Relaxed structures: RuPd2Pt6

In RuPd2Pt6, every Pt atom was replaced by Ni, Cu, Ag or Au. Each began in the structure of RuPd2Pt6, and the atoms and the lattice relaxed within its symmetry.

RuPd2Pt6 (Immm), spin-polarized, relaxed in PBEsol (VASP):
{"group": "Immm", "cell": {"a": 3.892, "b": 8.234, "c": 8.268}, "sites": [["Pd", "4g", 0, 0.3317, 0], ["Pt", "4i", 0, 0, 0.3304], ["Pt", "8l", 0, 0.3359, 0.3361], ["Ru", "2a", 0, 0, 0]]}

RuNi6Pd2 (Immm), spin-polarized, relaxed in PBEsol (VASP):
{"group": "Immm", "cell": {"a": 3.533, "b": 7.68, "c": 7.814}, "sites": [["Ni", "4g", 0, 0.3247, 0], ["Ni", "8l", 0, 0.3333, 0.3391], ["Pd", "4i", 0, 0, 0.3321], ["Ru", "2a", 0, 0, 0]]}

RuCu6Pd2 (Immm), relaxed in PBEsol (VASP):
{"group": "Immm", "cell": {"a": 2.613, "b": 8.077, "c": 10.539}, "sites": [["Cu", "4i", 0, 0, 0.3294], ["Cu", "8l", 0, 0.336, 0.327], ["Pd", "4g", 0, 0.3306, 0], ["Ru", "2a", 0, 0, 0]]}

RuPd2Au6 (Immm), spin-polarized, relaxed in PBEsol (VASP):
{"group": "Immm", "cell": {"a": 3.964, "b": 8.529, "c": 8.556}, "sites": [["Au", "4g", 0, 0.3352, 0], ["Au", "8l", 0, 0.3357, 0.3351], ["Pd", "4i", 0, 0, 0.3289], ["Ru", "2a", 0, 0, 0]]}

RuAg6Pd2 (Immm), held on the lattice of RuPd2Pt6, spin-polarized, relaxed in r2SCAN (VASP):
{"group": "Immm", "cell": {"a": 3.922, "b": 8.277, "c": 8.341}, "sites": [["Ag", "4i", 0, 0, 0.3358], ["Ag", "8l", 0, 0.3343, 0.3335], ["Pd", "4g", 0, 0.3292, 0], ["Ru", "2a", 0, 0, 0]]}

RuAg6Pd2 (Immm), held on the lattice of RuPd2Pt6, spin-polarized, relaxed in PBEsol (VASP):
{"group": "Immm", "cell": {"a": 3.892, "b": 8.234, "c": 8.268}, "sites": [["Ag", "4i", 0, 0, 0.3353], ["Ag", "8l", 0, 0.3345, 0.3341], ["Pd", "4g", 0, 0.3289, 0], ["Ru", "2a", 0, 0, 0]]}
